Relaxed surfaces of TlLaS2 (R-3m)

Miller indices refer to the conventional cell with roughly a = 4.3 Å, c = 21.8 Å. A slab's termination, or an adsorbate's site, needn't be the most stable one. Unless it was free, the lattice is the bulk crystal's, which may come from another functional.

A (0001) slab (4 La, 8 S and 4 Tl atoms), relaxed in r2SCAN+rVV10:
16
Lattice="4.2545 0 0 0 7.3691 0 0 0 30.3562" pbc="T T F"
Tl 0 0.195 8.178
S 2.127 6.279 9.896
S 0 2.363 10.063
La 0 4.907 11.374
La 2.127 1.243 11.622
S 2.127 3.792 12.965
S 0 7.27 13.083
Tl 2.127 6.078 15.103
Tl 0 2.519 15.253
S 2.127 1.328 17.273
S 0 4.806 17.391
La 0 7.354 18.735
La 2.127 3.69 18.983
S 2.127 6.235 20.293
S 0 2.318 20.46
Tl 2.127 1.033 22.178

A (0001) slab (2 La, 4 S and 2 Tl atoms), relaxed in r2SCAN+rVV10 with the first 3 atoms held:
8
Lattice="4.2545 0 0 -2.1273 3.6845 0 0 0 28.2111" pbc="T T F"
Tl 0 0 13.033
S 0 2.456 15.178
La 2.127 1.228 16.712
S 0 0 8.256
La 0 2.456 9.511
S 2.127 1.228 11.308
S 0 0 18.438
Tl 0 2.456 20.201
